Relaxed structures from a DFT study of a Si dangling bond (backed by one Ge, one O and one Si) near the interface of HfO2/SiO2 on Si0.75Ge0.25(001) strained to Si

They can include metastable forms and reference structures, such as a clean host or a free molecule. Learned potentials proposed many of the starting structures, and made any amorphous part.

A reaction's end (FGe22H5Hf33O131Si100), relaxed in HSE06:
292
Lattice="10.8885 0 0 0 10.8885 0 1.0626 -0.3853 38.1647" pbc="T T T"
O 2.84 2.75 0.1
O 8.309 8.126 0.15
Si 4.042 3.847 0.234
Si 9.473 9.258 0.21
Si 1.593 1.733 0.335
Si 1.994 7.054 0.294
Si 4.063 9.381 0.283
Si 7.2 6.975 0.409
Si 7.492 1.79 0.5
Si 9.127 3.553 0.5
Ge 2.821 0.044 1.549
Si 0.24 8.127 1.503
Si 8.508 0.038 1.638
Si 5.668 2.762 1.618
Si 3.062 5.497 1.635
Ge 5.578 8.17 1.633
Ge 8.293 5.377 1.739
Ge 0.057 2.739 1.766
Si 4.288 1.362 2.94
Ge 1.549 4.201 2.99
Si 9.804 6.777 2.957
Si 1.511 9.509 2.972
Ge 7.011 9.603 2.968
Si 6.905 4.079 3.138
Si 4.326 6.791 3.11
Si 9.758 1.277 3.176
Ge 2.922 2.724 4.349
Ge 8.395 8.144 4.339
Si 5.604 0.029 4.369
Si 8.338 2.701 4.421
Si 0.191 5.493 4.426
Si 2.903 8.187 4.364
Si 5.64 5.459 4.513
Si 0.25 10.828 4.468
Si 6.966 1.355 5.742
Si 1.555 6.839 5.741
Si 1.58 1.354 5.795
Si 4.247 4.091 5.776
Si 9.726 4.084 5.769
Si 7.033 6.818 5.815
Si 4.277 9.535 5.759
Si 9.731 9.503 5.765
Ge 8.344 -0.012 7.12
Si 0.2 2.72 7.143
Ge 5.601 2.702 7.132
Ge 2.89 5.467 7.146
Si 2.959 0.029 7.154
Si 8.402 5.459 7.158
Ge 11.059 8.13 7.157
Si 5.648 8.182 7.151
Si 9.727 1.356 8.501
Si 1.532 4.088 8.534
Ge 6.99 4.104 8.523
Si 4.304 6.805 8.521
Ge 1.562 9.549 8.524
Si 6.996 9.523 8.547
Si 4.284 1.355 8.576
Si 9.712 6.784 8.587
Si 5.68 0.012 9.921
Si 11.025 -0.012 9.878
Ge 8.348 2.677 9.927
Si 2.938 2.779 9.885
Si 11.083 5.43 9.932
Si 5.614 5.453 9.913
Ge 2.956 8.158 9.938
Si 8.348 8.174 9.924
Si 1.542 1.371 11.101
Si 6.957 6.818 11.248
Si 4.302 4.101 11.335
Si 9.69 4.09 11.259
Si 1.552 6.787 11.304
Si 4.364 9.544 11.275
Si 9.685 9.543 11.324
Si 6.993 1.324 11.383
Ge 2.943 0.089 12.49
Ge 11.044 2.626 12.513
Ge 8.294 5.45 12.636
Si 11.079 8.171 12.636
Si 5.651 2.715 12.74
Si 2.967 5.513 12.68
Ge 5.675 8.173 12.734
Si 8.33 -0.039 12.788
Ge 1.563 4.027 13.847
Si 1.635 9.561 13.853
Si 9.698 6.837 13.986
Si 4.285 1.308 14.052
Si 9.756 1.315 14.059
Si 6.97 4.09 14.136
Si 4.218 6.893 14.165
Ge 7.037 9.496 14.338
Si 10.907 5.232 15.114
Si 2.643 2.474 15.214
Si 0.551 0.161 15.257
Si 8.715 2.993 15.307
Si 3.255 8.756 15.33
Si 5.818 5.741 15.425
Si 5.053 10.394 15.371
Si 8.253 7.782 15.595
O 1.58 1.339 15.722
O 9.826 4.141 15.741
O 7.046 6.725 15.848
O 0.874 6.125 16.188
O 3.056 3.272 16.567
O 8.18 2.246 16.651
O 11.175 10.238 16.694
H 5.281 -0.061 16.778
O 2.499 8.694 16.82
O 5.097 5.414 16.854
H 1.359 5.664 16.875
O 8.941 7.948 17.072
H 9.684 10.478 17.351
Si 1.287 9.352 17.677
F 8.828 10.614 17.716
O 6.538 3.626 18.018
Si 2.623 3.355 18.119
Si 7.883 2.734 18.161
O 1.122 4.026 18.224
Si 5.338 4.669 18.259
O 10.054 5.881 18.264
Si 9.801 7.469 18.361
O 11.216 8.258 18.373
O 9.283 3.426 18.649
O 2.663 1.89 18.754
O 3.864 4.183 18.77
O 1.935 10.27 18.837
Si 10.536 4.455 18.852
O 7.397 1.595 19.173
O 5.926 5.597 19.448
Si 2.045 0.75 19.698
O 9.01 7.759 19.777
O 11.436 1.272 20.065
O 6.635 10.111 20.138
Si 7.507 0.58 20.409
O 10.774 4.64 20.422
O 9.097 0.288 20.613
O 2.911 0.568 21.038
Si 6.374 5.204 20.958
Si 10.367 1.038 21.228
O 7.818 4.548 21.224
Si 9.187 7.994 21.373
Hf 5.988 8.817 21.453
O 5.272 4.177 21.594
O 6.368 6.672 21.664
O 7.053 1.218 21.816
O 3.238 5.766 21.83
O 10.352 8.946 21.764
Hf 9.697 4.462 22.002
O 4.148 8.235 22.044
O 10.015 2.414 22.085
O 9.304 6.578 22.217
O 7.843 8.569 22.191
O 2.852 3.151 22.333
O 1.552 7.713 22.308
Si 3.881 4.378 22.356
O 11.02 0.278 22.503
Si 3.011 7.197 22.532
O 5.397 10.268 22.744
Hf 3.13 1.038 22.949
O 11.268 4.815 23.317
Hf 0.687 9.238 23.288
Hf 7.567 6.644 23.483
O 2.582 9.962 23.451
Hf 6.568 0.852 23.696
O 4.882 1.946 23.747
O 1.573 1.825 23.88
O 3.831 4.611 24.009
O 6.464 5.017 23.986
Hf 10.424 1.544 24.121
O 8.845 4.868 24.104
O 8.395 1.987 24.179
O 3.341 7.217 24.205
O 5.872 7.612 24.211
Hf 1.835 3.835 24.336
Hf 4.434 9.195 24.288
O 11.453 7.829 24.82
Hf 10.416 6.035 24.894
O 8.719 7.441 24.944
O 10.631 10.609 24.899
O 6.208 10.154 25.06
O 3.7 0.337 25.228
Hf 7.488 3.612 25.179
Hf 5.034 5.922 25.151
O 10.996 3.07 25.421
O 1.367 5.486 25.621
O 6.563 1.679 25.7
Hf 4.528 2.191 25.876
O 2.704 3.009 26.051
O 5.575 4.012 26.091
Hf 2.147 7.318 26.17
O 3.699 8.776 26.188
O 6.69 6.266 26.492
O 3.746 6.029 26.669
O 8.599 9.765 26.684
O 9.775 5.994 26.769
Hf 6.814 -0.248 26.92
Hf 8.291 7.579 26.944
O 1.448 0.772 27.017
O 1.271 9.118 27.034
Hf 10.518 10.425 26.951
O 7.977 3.752 27.073
Hf 3.01 10.47 27.072
O 9.921 1.454 27.201
Hf 0.928 2.71 27.319
O 4.683 0.891 27.511
O 6.497 8.816 27.724
Hf 6.502 4.915 28.059
O 1.934 6.899 28.227
O 9.966 7.93 28.183
O 7.254 1.134 28.347
O 10.378 3.91 28.362
Hf 8.865 2.494 28.54
O 2.234 3.78 28.479
O 4.901 3.671 28.623
Hf 3.367 5.465 28.65
O 8.015 6.17 28.708
Hf 9.947 5.853 28.907
O 5.207 6.389 29.007
O 2.762 9.713 29.034
O 10.613 10.324 29.03
Hf 0.823 8.505 29.136
Hf 5.588 1.876 29.363
O 0.913 1.863 29.519
O 7.29 3.46 29.57
Hf 5.761 8.326 29.552
O 5.397 10.476 29.808
O 3.724 1.501 30.058
O 11.057 6.93 30.271
O 9.26 1.865 30.428
Hf 2.349 2.963 30.36
O 2.888 5.098 30.534
O 7.372 8.207 30.535
Hf 10.886 0.479 30.742
Hf 3.603 10.359 30.682
O 9.535 4.639 30.915
O 0.894 9.35 31.044
O 4.405 8.474 31.055
O 5.848 2.486 31.404
Hf 7.922 3.231 31.558
O 1.94 0.836 31.759
O 1.057 3.677 31.821
Si 10.577 4.484 32.127
Si 7.708 8.399 32.1
O 3.504 3.378 32.219
O 7.067 4.913 32.242
Hf 11.155 7.854 32.3
O 9.873 0.088 32.435
O 2.392 7.204 32.419
O 9.166 7.837 32.358
O 7.46 9.943 32.479
Hf 2.51 5.178 32.614
Si 4.823 2.589 32.671
O 7.809 1.696 32.793
O 11.235 5.8 32.773
O 6.502 7.581 32.915
O 3.209 9.83 32.859
O 4.245 1.11 33.037
Si 8.406 0.237 33.084
Si 2.738 0.463 33.148
O 4.727 5.943 33.1
Hf 4.05 7.943 33.121
O 9.769 3.572 33.234
Si 6.374 5.931 33.249
O 5.421 3.299 34.01
O 11.181 8.7 34.095
O 1.913 0.772 34.462
O 2.437 5.187 34.574
O 8.259 0.051 34.706
O 7.183 5.832 34.661
Si 9.979 3.415 34.893
O 3.415 7.595 34.976
O 11.504 2.868 35.236
O 8.792 2.48 35.424
O 9.623 4.889 35.434
O 9.259 7.443 35.407
O 3.481 2.514 35.492
Si 5.104 2.772 35.535
Si 10.753 8.117 35.526
Si 1.949 1.939 35.594
Si 8.482 6.042 35.622
Si 2.439 6.434 35.597
Si 7.801 1.221 35.715
O 6.191 1.548 35.66
O 11.823 6.963 35.882
O 5.436 3.756 36.793
O 10.807 9.184 36.781
O 1.861 1.238 37.05
O 2.841 5.857 37.065
O 7.862 5.973 37.119
O 8.107 0.76 37.222
H 5.778 9.568 37.243
H 10.68 3.6 37.344
O 4.006 7.906 37.979

A reaction's end (FGe22H3Hf33O130Si100), relaxed in HSE06:
289
Lattice="10.8885 0 0 0 10.8885 0 1.0626 -0.3853 38.1647" pbc="T T T"
O 2.844 2.757 0.108
Si 4.047 3.853 0.239
O 8.313 8.133 0.157
Si 9.478 9.265 0.216
Si 1.597 1.74 0.343
Si 1.998 7.061 0.3
Si 4.065 9.39 0.293
Si 7.204 6.981 0.415
Si 7.497 1.798 0.507
Si 9.132 3.561 0.508
Si 0.245 8.135 1.511
Si 8.513 0.046 1.645
Ge 2.826 0.053 1.56
Si 5.674 2.77 1.626
Si 3.068 5.505 1.642
Ge 5.583 8.178 1.64
Ge 8.299 5.386 1.747
Ge 0.063 2.747 1.775
Si 4.293 1.371 2.951
Ge 1.554 4.211 2.998
Si 9.809 6.786 2.967
Si 1.515 9.516 2.982
Ge 7.016 9.612 2.977
Si 6.911 4.087 3.146
Si 4.332 6.799 3.118
Si 9.762 1.286 3.184
Ge 8.4 8.155 4.349
Si 5.61 0.038 4.38
Ge 2.927 2.734 4.359
Si 8.343 2.709 4.43
Si 0.198 5.503 4.437
Si 2.91 8.195 4.373
Si 5.646 5.469 4.522
Si 0.255 10.838 4.477
Si 1.585 1.365 5.805
Si 6.973 1.364 5.753
Si 4.253 4.102 5.787
Si 9.732 4.092 5.779
Si 1.563 6.849 5.753
Si 7.039 6.827 5.826
Si 4.282 9.544 5.77
Si 9.737 9.514 5.776
Ge 8.352 0 7.134
Ge 5.607 2.713 7.143
Si 2.964 0.04 7.163
Si 0.206 2.73 7.157
Ge 2.9 5.478 7.16
Si 8.408 5.469 7.168
Ge 11.065 8.141 7.168
Si 5.654 8.192 7.164
Si 9.733 1.368 8.519
Si 1.539 4.1 8.545
Ge 6.996 4.117 8.534
Si 4.313 6.817 8.539
Ge 1.567 9.562 8.535
Si 4.289 1.365 8.586
Si 9.72 6.794 8.598
Si 7.003 9.533 8.559
Si 5.686 0.023 9.931
Si 11.031 -0.003 9.897
Ge 8.352 2.693 9.942
Si 2.945 2.79 9.896
Si 11.093 5.442 9.944
Si 5.627 5.465 9.931
Si 8.356 8.182 9.936
Ge 2.96 8.173 9.951
Si 1.55 1.384 11.115
Si 4.31 4.111 11.347
Si 9.698 4.108 11.273
Si 1.558 6.801 11.32
Si 6.973 6.829 11.27
Si 9.692 9.546 11.341
Si 4.371 9.557 11.287
Si 6.995 1.337 11.394
Ge 2.952 0.103 12.503
Ge 11.046 2.638 12.524
Si 2.983 5.532 12.689
Ge 8.319 5.47 12.668
Ge 5.678 8.18 12.746
Si 11.089 8.18 12.663
Si 8.332 -0.029 12.793
Si 5.655 2.727 12.756
Ge 1.576 4.043 13.844
Si 1.639 9.585 13.867
Si 9.711 6.864 14.045
Si 4.282 1.326 14.071
Si 9.763 1.313 14.063
Si 6.982 4.103 14.146
Si 4.231 6.902 14.188
Ge 7.03 9.515 14.342
Si 10.906 5.205 15.126
Si 2.633 2.49 15.229
Si 0.54 0.164 15.29
Si 8.714 2.979 15.307
Si 3.251 8.762 15.346
Si 5.84 5.749 15.445
Si 5.047 10.407 15.384
Si 8.244 7.828 15.63
O 1.56 1.364 15.72
O 9.832 4.122 15.752
O 7.059 6.744 15.879
F 0.897 5.923 16.254
O 8.177 2.223 16.65
O 3.038 3.295 16.574
O 11.187 10.238 16.696
H 5.287 -0.053 16.791
O 2.485 8.669 16.821
O 5.133 5.377 16.863
O 8.899 8.062 17.119
Si 1.274 9.359 17.673
Si 2.578 3.377 18.121
O 6.467 3.524 18.077
Si 7.864 2.712 18.16
O 10.011 5.907 18.191
O 1.059 3.964 18.255
Si 5.312 4.634 18.277
Si 9.789 7.497 18.365
O 11.217 8.251 18.372
O 9.225 3.468 18.646
O 2.667 1.898 18.74
O 3.821 4.208 18.779
Si 10.499 4.489 18.82
O 1.95 10.264 18.832
O 7.482 1.475 19.101
O 5.937 5.563 19.448
Si 2.051 0.753 19.677
O 9.014 7.76 19.794
O 11.437 1.26 20.048
O 6.658 10.07 20.132
Si 7.526 0.54 20.404
O 10.712 4.717 20.392
O 9.116 0.246 20.622
O 2.914 0.576 21.024
Si 6.37 5.183 20.964
Si 10.382 1.024 21.22
O 7.808 4.528 21.248
Si 9.186 7.985 21.391
Hf 5.987 8.792 21.454
O 5.262 4.162 21.596
O 6.363 6.655 21.664
O 7.052 1.212 21.785
O 3.233 5.762 21.834
O 10.342 8.943 21.793
Hf 9.697 4.457 21.994
O 4.144 8.228 22.047
O 10.023 2.406 22.063
O 9.302 6.569 22.231
O 7.837 8.553 22.204
O 2.838 3.149 22.332
O 1.548 7.709 22.316
Si 3.872 4.371 22.357
O 11.044 0.277 22.498
Si 3.006 7.191 22.537
O 5.407 10.254 22.735
Hf 3.122 1.036 22.933
O 11.264 4.803 23.316
Hf 0.692 9.236 23.298
O 2.589 9.96 23.447
Hf 7.564 6.632 23.489
Hf 6.568 0.847 23.678
O 4.878 1.932 23.732
O 1.576 1.821 23.886
O 3.829 4.6 24.011
O 6.458 5.006 23.989
Hf 10.428 1.543 24.113
O 8.842 4.863 24.11
O 8.395 1.981 24.162
O 3.338 7.21 24.209
O 5.869 7.604 24.212
Hf 1.832 3.83 24.34
Hf 4.436 9.193 24.288
O 11.452 7.827 24.827
Hf 10.414 6.032 24.892
O 8.716 7.436 24.945
O 10.632 10.611 24.898
O 6.213 10.154 25.051
O 3.704 0.328 25.234
Hf 7.487 3.604 25.178
Hf 5.03 5.914 25.154
O 10.994 3.061 25.423
O 1.364 5.482 25.62
O 6.563 1.675 25.684
Hf 4.526 2.184 25.867
O 2.703 3.005 26.055
O 5.573 4.004 26.096
Hf 2.147 7.313 26.174
O 3.7 8.771 26.188
O 6.688 6.264 26.493
O 3.744 6.022 26.672
O 8.602 9.761 26.682
O 9.776 5.992 26.769
Hf 6.819 -0.249 26.912
Hf 8.292 7.575 26.945
O 1.45 0.768 27.022
O 1.273 9.116 27.037
Hf 10.521 10.423 26.952
O 7.975 3.748 27.073
Hf 3.013 10.466 27.075
O 9.922 1.45 27.206
Hf 0.929 2.706 27.322
O 4.684 0.896 27.511
O 6.497 8.82 27.723
Hf 6.502 4.913 28.06
O 1.933 6.895 28.23
O 9.967 7.927 28.184
O 7.253 1.134 28.341
O 10.378 3.908 28.363
Hf 8.865 2.492 28.541
O 2.233 3.779 28.483
O 4.9 3.677 28.634
Hf 3.37 5.463 28.655
O 8.016 6.167 28.709
Hf 9.949 5.851 28.909
O 5.209 6.393 29.008
O 2.765 9.71 29.038
O 10.615 10.321 29.031
Hf 0.824 8.503 29.139
Hf 5.588 1.875 29.362
O 0.914 1.861 29.523
O 7.29 3.457 29.571
Hf 5.763 8.329 29.552
O 5.398 10.478 29.811
O 3.724 1.501 30.06
O 11.057 6.928 30.274
O 9.259 1.861 30.43
Hf 2.35 2.963 30.364
O 2.887 5.098 30.539
O 7.374 8.21 30.537
Hf 10.886 0.476 30.744
Hf 3.604 10.36 30.685
O 9.537 4.637 30.918
O 0.894 9.348 31.046
O 4.409 8.476 31.059
O 5.85 2.484 31.407
Hf 7.923 3.229 31.56
O 1.941 0.835 31.763
O 1.06 3.676 31.826
Si 10.579 4.483 32.131
Si 7.71 8.4 32.102
O 3.506 3.378 32.223
O 7.07 4.912 32.248
Hf 11.157 7.853 32.304
O 9.876 0.088 32.439
O 2.395 7.203 32.422
O 9.168 7.837 32.361
O 7.463 9.943 32.486
Hf 2.512 5.177 32.619
Si 4.825 2.588 32.675
O 7.811 1.696 32.798
O 11.237 5.8 32.777
O 6.505 7.58 32.917
O 3.21 9.83 32.863
O 4.246 1.109 33.04
Si 8.409 0.238 33.089
O 4.731 5.943 33.105
Hf 4.054 7.943 33.123
Si 2.739 0.463 33.152
O 9.772 3.572 33.24
Si 6.378 5.931 33.253
O 5.424 3.297 34.014
O 11.185 8.7 34.099
O 1.917 0.772 34.468
O 2.44 5.19 34.58
O 8.264 0.053 34.712
O 7.187 5.834 34.666
Si 9.982 3.417 34.898
O 3.419 7.598 34.98
O 11.508 2.869 35.243
O 8.796 2.483 35.431
O 9.627 4.891 35.44
O 9.264 7.445 35.413
O 3.484 2.515 35.499
Si 5.108 2.773 35.54
Si 10.758 8.12 35.532
Si 1.953 1.939 35.601
Si 8.486 6.044 35.628
Si 2.444 6.437 35.602
Si 7.805 1.224 35.722
O 6.195 1.55 35.666
O 11.828 6.967 35.888
O 5.44 3.759 36.798
O 10.812 9.187 36.785
O 1.866 1.241 37.058
O 2.849 5.864 37.071
O 7.867 5.977 37.126
O 8.113 0.765 37.23
H 5.778 9.583 37.253
H 10.686 3.609 37.352
O 4.009 7.915 37.986
